Relaxed surfaces of AsBO4 (I-4)

Miller indices refer to the conventional cell with roughly a = 4.5 Å, c = 6.8 Å. A slab's termination, or an adsorbate's site, needn't be the most stable one. Unless it was free, the lattice is the bulk crystal's, which may come from another functional.

A (100) slab (5 As, 5 B and 20 O atoms), relaxed in r2SCAN+rVV10:
30
Lattice="4.4376 0 0 0 6.8071 0 0 0 25.2056" pbc="T T F"
O 0.719 5.797 6.852
O 3.099 0.828 7.526
As 0.039 6.688 7.983
B 2.327 1.459 8.458
O 1.032 1.152 8.727
O 2.915 2.507 9.164
O 3.754 5.983 9.384
O 0.981 4.326 9.643
B 4.429 5.159 10.348
As 2.192 3.445 10.394
O 3.432 4.344 11.084
O 0.732 5.921 11.38
O 1.487 2.519 11.612
O 3.213 0.922 11.876
As 0 0.013 12.603
B 2.219 1.717 12.603
O 1.225 0.922 13.33
O 2.95 2.519 13.594
O 3.706 5.921 13.826
O 1.005 4.344 14.121
As 2.245 3.445 14.812
B 0.008 5.159 14.858
O 3.456 4.326 15.563
O 0.683 5.983 15.821
O 1.522 2.507 16.042
O 3.406 1.152 16.478
B 2.111 1.459 16.747
As 4.399 6.688 17.222
O 1.338 0.828 17.68
O 3.719 5.797 18.354

A (112) slab (5 As, 5 B and 20 O atoms), relaxed in r2SCAN+rVV10 with the first 12 atoms held:
30
Lattice="4.6293 0 0 0 6.2757 0 0 0 25.6052" pbc="T T F"
O 2.454 1.758 11.554
O 0.103 5.923 11.744
O 4.477 3.491 12.022
O 1.975 4.518 12.073
As 2.878 3.138 12.425
B 0.563 4.707 12.425
O 0.327 4.896 13.861
O 2.606 2.785 14.051
O 2.35 0.353 14.329
O 4.478 1.38 14.38
As 0.751 0 14.732
B 3.066 1.569 14.732
O 2.001 1.716 6.816
O 4.017 3.546 7.391
As 2.417 2.964 7.72
O 1.527 4.467 7.661
B 0.223 4.379 8.063
O 4.383 5.066 9.167
O 2.265 2.782 9.436
O 1.995 0.34 9.726
O 4.125 1.417 9.789
As 0.395 0.046 10.129
B 2.697 1.597 10.114
O 2.838 1.714 16.156
O 0.426 5.728 16.31
O 2.319 4.38 16.641
B 0.957 4.471 16.659
O 0.188 3.395 16.934
As 3.152 2.96 17.283
O 2.864 2.605 18.805
